Relaxed crystal structures

YNiCoO4 (I-4m2), relaxed in r2SCAN+U:
{"group": "I-4m2", "cell": {"a": 4.47, "c": 8.243}, "sites": [["Y", "2a", 0, 0, 0], ["Ni", "2c", 0, 0.5, 0.25], ["Co", "2b", 0, 0, 0.5], ["O", "4e", 0, 0, 0.2784], ["O", "4f", 0, 0.5, 0.0152]]}

YNiCoO4 (Pnma), relaxed in r2SCAN+U:
{"group": "Pnma", "cell": {"a": 8.936, "b": 3.019, "c": 10.415}, "sites": [["Y", "4c", 0.75, 0.25, 0.659], ["Co", "4c", 0.4215, 0.25, 0.0993], ["Ni", "4c", 0.4318, 0.25, 0.6118], ["O", "4c", 0.2214, 0.25, 0.1727], ["O", "4c", 0.1168, 0.25, 0.4771], ["O", "4c", 0.5204, 0.25, 0.7955], ["O", "4c", 0.4106, 0.25, 0.4196]]}

YNiCoO4 (P21/c), relaxed in r2SCAN+U:
{"group": "P2_1/n", "cell": {"a": 6.085, "b": 10.348, "c": 8.907, "beta": 90.11}, "sites": [["Y", "4e", 0.1219, 0.6554, 0.755], ["Y", "4e", 0.6242, 0.663, 0.7638], ["Co", "4e", 0.1206, 0.1012, 0.4166], ["Ni", "4e", 0.6267, 0.1014, 0.4149], ["Ni", "4e", 0.1224, 0.6108, 0.4369], ["Co", "4e", 0.6269, 0.6159, 0.4434], ["O", "4e", 0.114, 0.1705, 0.2065], ["O", "4e", 0.6402, 0.1705, 0.1995], ["O", "4e", 0.1368, 0.4748, 0.126], ["O", "4e", 0.6159, 0.468, 0.1151], ["O", "4e", 0.115, 0.7864, 0.5314], ["O", "4e", 0.6327, 0.7864, 0.5242], ["O", "4e", 0.1433, 0.4212, 0.4147], ["O", "4e", 0.6119, 0.4277, 0.4107]]}

YNiCoO4 (Pnma), relaxed in r2SCAN+U:
{"group": "Pnma", "cell": {"a": 9.263, "b": 3.091, "c": 10.284}, "sites": [["Y", "4c", 0.7566, 0.25, 0.6484], ["Ni", "4c", 0.4183, 0.25, 0.1051], ["Co", "4c", 0.4317, 0.25, 0.6178], ["O", "4c", 0.2057, 0.25, 0.1781], ["O", "4c", 0.122, 0.25, 0.4681], ["O", "4c", 0.5286, 0.25, 0.7733], ["O", "4c", 0.4085, 0.25, 0.4351]]}

YNiCoO4 (P21/m), relaxed in r2SCAN+U:
{"group": "P2_1/m", "cell": {"a": 5.084, "b": 5.796, "c": 5.542, "beta": 106.95}, "sites": [["Y", "2e", 0.1894, 0.25, 0.4941], ["Ni", "2e", 0.9831, 0.25, 0.969], ["Co", "2b", 0.5, 0, 0], ["O", "2e", 0.3889, 0.25, 0.1819], ["O", "2e", 0.5839, 0.25, 0.8032], ["O", "4f", 0.885, 0.0055, 0.2234]]}

YNiCoO4 (Pmmn), relaxed in r2SCAN+U:
{"group": "Pmmn", "origin": 2, "cell": {"a": 10.623, "b": 5.803, "c": 5.078}, "sites": [["Y", "2a", 0.25, 0.25, 0.022], ["Y", "2b", 0.25, 0.75, 0.6431], ["Ni", "4f", 0.9866, 0.25, 0.9946], ["Co", "4d", 0, 0, 0.5], ["O", "4f", 0.0926, 0.25, 0.3306], ["O", "4f", 0.9036, 0.25, 0.6481], ["O", "8g", 0.1115, 0.0055, 0.8174]]}

YNiCoO4 (P21/m), relaxed in r2SCAN+U:
{"group": "P2_1/m", "cell": {"a": 5.192, "b": 5.68, "c": 10.354, "beta": 94.77}, "sites": [["Y", "2e", 0.4567, 0.25, 0.3927], ["Y", "2e", -0.008, 0.25, 0.608], ["Ni", "2e", 0.346, 0.25, 0.1156], ["Ni", "2e", 0.6442, 0.25, 0.8721], ["Co", "4f", 0.8529, 0.0036, 0.1176], ["O", "2e", 0.7059, 0.25, 0.2081], ["O", "2e", 0.2794, 0.25, 0.7924], ["O", "4f", 0.1746, 0.0013, 0.2226], ["O", "2e", -0.0053, 0.25, -0.0008], ["O", "2b", 0.5, 0, 0], ["O", "4f", 0.2545, 0.0003, 0.5153]]}

YNiCoO4 (P-1), relaxed in r2SCAN+U:
{"group": "P-1", "cell": {"a": 5.278, "b": 5.761, "c": 20.85, "alpha": 89.66, "beta": 85.98, "gamma": 89.26}, "sites": [["Y", "2i", 0.1511, 0.2426, 0.2553], ["Y", "2i", 0.1593, 0.7404, 0.36], ["Y", "2i", 0.3109, 0.2584, 0.7449], ["Y", "2i", 0.3796, 0.7595, 0.6393], ["Ni", "1a", 0, 0, 0], ["Ni", "1c", 0, 0.5, 0], ["Ni", "2i", 0.1915, 0.2544, 0.8862], ["Ni", "2i", 0.2072, 0.7538, 0.88], ["Ni", "2i", 0.4994, 0.2502, 0.0004], ["Co", "1b", 0, 0, 0.5], ["Co", "1g", 0, 0.5, 0.5], ["Co", "2i", 0.2876, 0.9941, 0.1218], ["Co", "2i", 0.2915, 0.5008, 0.1223], ["Co", "2i", 0.4913, 0.2503, 0.5078], ["O", "2i", 0.0286, 0.0065, 0.831], ["O", "2i", 0.0306, 0.5061, 0.8305], ["O", "2i", 0.0967, 0.0089, 0.6873], ["O", "2i", 0.0973, 0.5092, 0.6858], ["O", "2i", 0.1371, 0.2612, 0.5515], ["O", "2i", 0.1552, 0.7492, 0.0573], ["O", "2i", 0.1555, 0.2503, 0.0584], ["O", "2i", 0.1632, 0.7606, 0.5469], ["O", "2i", 0.3483, 0.5043, 0.9428], ["O", "2i", 0.3487, 0.0012, 0.9428], ["O", "2i", 0.3576, 0.9905, 0.4443], ["O", "2i", 0.3597, 0.4842, 0.4451], ["O", "2i", 0.4073, 0.4929, 0.3014], ["O", "2i", 0.4071, 0.9901, 0.3026], ["O", "2i", 0.4451, 0.2416, 0.1672], ["O", "2i", 0.469, 0.7422, 0.1627]]}

YNiCoO4 (P21/m), relaxed in r2SCAN+U:
{"group": "P2_1/m", "cell": {"a": 5.155, "b": 5.669, "c": 20.756, "beta": 85.54}, "sites": [["Y", "2e", 0.6465, 0.25, 0.2559], ["Y", "2e", 0.8065, 0.25, 0.7447], ["Y", "2e", 0.3438, 0.25, 0.6355], ["Y", "2e", 0.1143, 0.25, 0.3632], ["Ni", "2e", -0.0007, 0.25, -0.0004], ["Ni", "2b", 0.5, 0, 0], ["Ni", "2e", 0.6191, 0.25, 0.1176], ["Ni", "2e", 0.3762, 0.25, 0.877], ["Co", "4f", 0.1268, 0.002, 0.1181], ["Co", "2e", -0.0051, 0.25, 0.503], ["Co", "2d", 0.5, 0, 0.5], ["O", "2e", 0.3021, 0.25, 0.0599], ["O", "2e", 0.6944, 0.25, 0.9393], ["O", "4f", 0.8186, -0.0007, 0.0584], ["O", "2e", 0.9501, 0.25, 0.163], ["O", "2e", 0.0366, 0.25, 0.8365], ["O", "4f", 0.4169, 0.0018, 0.1708], ["O", "4f", 0.4016, 0.0005, 0.3165], ["O", "4f", 0.9036, -0.0002, 0.3029], ["O", "2e", 0.3346, 0.25, 0.4562], ["O", "2e", 0.6485, 0.25, 0.547], ["O", "4f", 0.8485, 0.0023, 0.4503]]}

YNiCoO4 (Pnma), relaxed in r2SCAN+U:
{"group": "Pbnm", "cell": {"a": 5.094, "b": 10.975, "c": 6.171}, "sites": [["Ni", "4a", 0, 0, 0], ["Y", "4c", 1.0009, 0.2708, 0.25], ["Co", "4c", 0.441, 0.0714, 0.25], ["O", "4c", 0.7897, 0.0847, 0.25], ["O", "4c", 0.2692, 0.4329, 0.25], ["O", "8d", 0.2587, 0.153, 0.0192]]}

YNiCoO4 (P-1), relaxed in r2SCAN+U:
{"group": "P-1", "cell": {"a": 5.209, "b": 5.677, "c": 10.551, "alpha": 97.76, "beta": 99.62, "gamma": 90}, "sites": [["Y", "2i", 0.0137, 0.2769, 0.107], ["Y", "2i", 0.4409, 0.2227, 0.8915], ["Ni", "2i", 0.0324, 0.3443, 0.3855], ["Ni", "2i", 0.0375, 0.8437, 0.3707], ["Co", "2i", 0.4609, 0.4063, 0.6176], ["Co", "2i", 0.4607, 0.9029, 0.6171], ["O", "2i", 0.1835, 0.4321, 0.7198], ["O", "2i", 0.1849, 0.9287, 0.7207], ["O", "2i", 0.2533, 0.0035, 0.0135], ["O", "2i", 0.2532, 0.5031, 0.0134], ["O", "2i", 0.2769, 0.1255, 0.5051], ["O", "2i", 0.2795, 0.6271, 0.5052], ["O", "2i", 0.3415, 0.3229, 0.2934], ["O", "2i", 0.3575, 0.8224, 0.2906]]}
